Relaxed structures: Ru(0001) on HfSiO4(100) (zircon structure)

The metal film is strained to fit the substrate, and the learned potential PET-MAD placed it. DFT then relaxed the substrate's upper half and the film's two nearest planes, with the rest of the film rigid.

The strained film alone (72 Ru atoms), relaxed in r2SCAN+rVV10:
72
Lattice="5.9641 6.5666 0 -11.9283 6.5666 0 0 0 28.264" pbc="T T F"
Ru -0.698 0.781 16.388
Ru 1.46 3.031 16.422
Ru -1.167 3.408 16.425
Ru -3.809 3.782 16.425
Ru -6.464 4.148 16.426
Ru 3.419 5.225 16.409
Ru 0.738 5.571 16.402
Ru -1.949 5.915 16.396
Ru -4.634 6.264 16.391
Ru -7.309 6.617 16.391
Ru -9.971 6.984 16.388
Ru 2.618 7.715 16.394
Ru -0.007 8.093 16.401
Ru -2.62 8.474 16.405
Ru -5.232 8.851 16.413
Ru -7.847 9.223 16.418
Ru -3.165 11.08 16.418
Ru -5.837 11.437 16.412
Ru 0.842 1.454 18.418
Ru -1.803 1.823 18.419
Ru 2.921 3.669 18.433
Ru 0.284 4.038 18.434
Ru -2.362 4.405 18.436
Ru -5.014 4.771 18.436
Ru -7.678 5.129 18.435
Ru 4.887 5.856 18.43
Ru 2.216 6.21 18.427
Ru -0.451 6.566 18.422
Ru -3.113 6.93 18.419
Ru -5.774 7.294 18.418
Ru -8.432 7.655 18.419
Ru 1.522 8.76 18.423
Ru -1.113 9.126 18.427
Ru -3.742 9.499 18.429
Ru -6.372 9.871 18.432
Ru -4.379 12.058 18.432
Ru -0.585 0.813 20.523
Ru 1.403 3.002 20.523
Ru -1.248 3.367 20.523
Ru -3.898 3.731 20.523
Ru -6.549 4.096 20.523
Ru 3.391 5.191 20.523
Ru 0.74 5.555 20.523
Ru -1.91 5.92 20.523
Ru -4.561 6.285 20.523
Ru -7.212 6.65 20.523
Ru -9.863 7.015 20.523
Ru 2.728 7.744 20.523
Ru 0.078 8.109 20.523
Ru -2.573 8.474 20.523
Ru -5.224 8.839 20.523
Ru -7.875 9.204 20.523
Ru -3.236 11.028 20.523
Ru -5.886 11.392 20.523
Ru 0.961 1.421 22.651
Ru -1.689 1.786 22.651
Ru 2.949 3.61 22.651
Ru 0.299 3.975 22.651
Ru -2.352 4.339 22.651
Ru -5.003 4.704 22.651
Ru -7.654 5.069 22.651
Ru 4.937 5.799 22.651
Ru 2.287 6.163 22.651
Ru -0.364 6.528 22.651
Ru -3.015 6.893 22.651
Ru -5.666 7.258 22.651
Ru -8.316 7.623 22.651
Ru 1.624 8.717 22.651
Ru -1.027 9.082 22.651
Ru -3.678 9.447 22.651
Ru -6.328 9.812 22.651
Ru -4.34 12 22.651

The substrate's slab alone (18 Hf, 72 O and 18 Si atoms), relaxed in r2SCAN+rVV10:
108
Lattice="5.9641 6.5666 0 -11.9283 6.5666 0 0 0 28.264" pbc="T T F"
O -8.445 4.925 5.5
O -2.481 4.925 5.5
O 3.483 4.925 5.5
O -9.448 8.208 5.5
O -3.484 8.208 5.5
O 2.48 8.208 5.5
Si -2.275 1.641 6.557
O -1.126 2.825 6.553
O -4.839 3.742 6.553
O 1.125 3.742 6.553
Si -3.69 4.925 6.557
Si 2.274 4.925 6.557
O -10.803 6.108 6.553
O -4.838 6.108 6.553
O 1.126 6.108 6.553
O -7.09 7.025 6.553
O -1.126 7.025 6.553
O 4.838 7.025 6.553
Si -8.239 8.208 6.557
Si -2.275 8.208 6.557
O -7.09 9.391 6.553
O -1.126 9.391 6.553
O -4.839 10.308 6.553
Si -3.69 11.491 6.557
Hf 0.808 1.642 6.723
Hf -6.773 4.925 6.723
Hf -0.808 4.925 6.723
Hf -5.156 8.208 6.723
Hf 0.808 8.208 6.723
Hf -6.773 11.491 6.723
O -8.669 4.925 7.901
O -2.705 4.925 7.901
O 3.259 4.925 7.901
O -9.224 8.208 7.901
O -3.259 8.208 7.901
O 2.705 8.208 7.901
O 0.346 1.642 8.747
O -6.311 4.925 8.747
O -0.347 4.925 8.747
O -5.618 8.208 8.747
O 0.346 8.208 8.747
O -6.311 11.492 8.747
Si -0.745 1.642 9.956
O -1.82 2.856 9.956
O -4.144 3.711 9.956
O 1.82 3.711 9.956
Hf -8.201 4.925 9.956
Si -5.219 4.925 9.956
Hf -2.236 4.925 9.956
Si 0.746 4.925 9.956
Hf 3.728 4.925 9.956
O -10.108 6.139 9.956
O -4.144 6.139 9.956
O 1.82 6.139 9.956
O -7.784 6.994 9.956
O -1.82 6.994 9.956
O 4.144 6.994 9.956
Hf -9.692 8.208 9.956
Si -6.71 8.208 9.956
Hf -3.728 8.208 9.956
Si -0.745 8.208 9.956
Hf 2.237 8.208 9.956
O -7.784 9.423 9.956
O -1.82 9.423 9.956
O -4.144 10.277 9.956
Si -5.218 11.492 9.956
O 0.347 1.642 11.165
O -6.311 4.925 11.165
O -0.347 4.925 11.165
O -5.618 8.208 11.165
O 0.347 8.208 11.165
O -6.311 11.492 11.165
O -8.67 4.925 12.011
O -2.705 4.925 12.011
O 3.259 4.925 12.011
O -9.223 8.208 12.011
O -3.259 8.208 12.011
O 2.705 8.208 12.011
Hf 0.808 1.642 13.189
Hf -6.773 4.925 13.189
Hf -0.808 4.925 13.189
Hf -5.157 8.208 13.189
Hf 0.808 8.208 13.189
Hf -6.773 11.492 13.189
Si -2.275 1.642 13.354
O -1.126 2.825 13.358
O -4.839 3.742 13.358
O 1.125 3.742 13.358
Si -3.69 4.925 13.354
Si 2.274 4.925 13.354
O -10.803 6.108 13.359
O -4.839 6.108 13.359
O 1.125 6.108 13.359
O -7.091 7.025 13.359
O -1.126 7.025 13.359
O 4.838 7.025 13.359
Si -8.239 8.208 13.354
Si -2.275 8.208 13.354
O -7.091 9.391 13.358
O -1.126 9.391 13.358
O -4.839 10.308 13.358
Si -3.69 11.492 13.354
O -8.446 4.925 14.411
O -2.481 4.925 14.411
O 3.483 4.925 14.411
O -9.448 8.208 14.411
O -3.484 8.208 14.411
O 2.48 8.208 14.411

The strained film alone (72 Ru atoms), relaxed in r2SCAN+rVV10:
72
Lattice="5.9641 6.5666 0 -11.9283 6.5666 0 0 0 28.264" pbc="T T F"
Ru -0.405 0.266 16.832
Ru 1.583 2.455 16.832
Ru -1.067 2.82 16.832
Ru -3.718 3.185 16.832
Ru -6.369 3.549 16.832
Ru 3.571 4.644 16.832
Ru 0.921 5.009 16.832
Ru -1.73 5.373 16.832
Ru -4.381 5.738 16.832
Ru -7.032 6.103 16.832
Ru -9.682 6.468 16.832
Ru 2.909 7.198 16.832
Ru 0.258 7.562 16.832
Ru -2.393 7.927 16.832
Ru -5.044 8.292 16.832
Ru -7.694 8.657 16.832
Ru -3.055 10.481 16.832
Ru -5.706 10.846 16.832
Ru -1.56 1.269 18.853
Ru 0.428 3.458 18.853
Ru -2.223 3.822 18.853
Ru -4.874 4.187 18.853
Ru -7.524 4.552 18.853
Ru 2.416 5.647 18.853
Ru -0.235 6.011 18.853
Ru -2.886 6.376 18.853
Ru -5.536 6.741 18.853
Ru -8.187 7.106 18.853
Ru -10.838 7.471 18.853
Ru 1.753 8.2 18.853
Ru -0.897 8.565 18.853
Ru -3.548 8.93 18.853
Ru -6.199 9.295 18.853
Ru -8.85 9.659 18.853
Ru -4.211 11.484 18.853
Ru -6.862 11.848 18.853
Ru -0.383 0.244 20.944
Ru 1.605 2.433 20.944
Ru -1.045 2.798 20.944
Ru -3.696 3.163 20.944
Ru -6.347 3.528 20.944
Ru 3.593 4.622 20.944
Ru 0.943 4.987 20.944
Ru -1.708 5.352 20.944
Ru -4.359 5.716 20.944
Ru -7.01 6.081 20.944
Ru -9.66 6.446 20.944
Ru 2.931 7.176 20.944
Ru 0.28 7.541 20.944
Ru -2.371 7.905 20.944
Ru -5.021 8.27 20.944
Ru -7.672 8.635 20.944
Ru -3.034 10.459 20.944
Ru -5.684 10.824 20.944
Ru -1.487 1.217 23.072
Ru 0.501 3.406 23.072
Ru -2.15 3.771 23.072
Ru -4.801 4.136 23.072
Ru -7.451 4.501 23.072
Ru 2.489 5.595 23.072
Ru -0.162 5.96 23.072
Ru -2.813 6.325 23.072
Ru -5.463 6.689 23.072
Ru -8.114 7.054 23.072
Ru -10.765 7.419 23.072
Ru 1.826 8.149 23.072
Ru -0.825 8.513 23.072
Ru -3.475 8.878 23.072
Ru -6.126 9.243 23.072
Ru -8.777 9.608 23.072
Ru -4.138 11.432 23.072
Ru -6.789 11.797 23.072
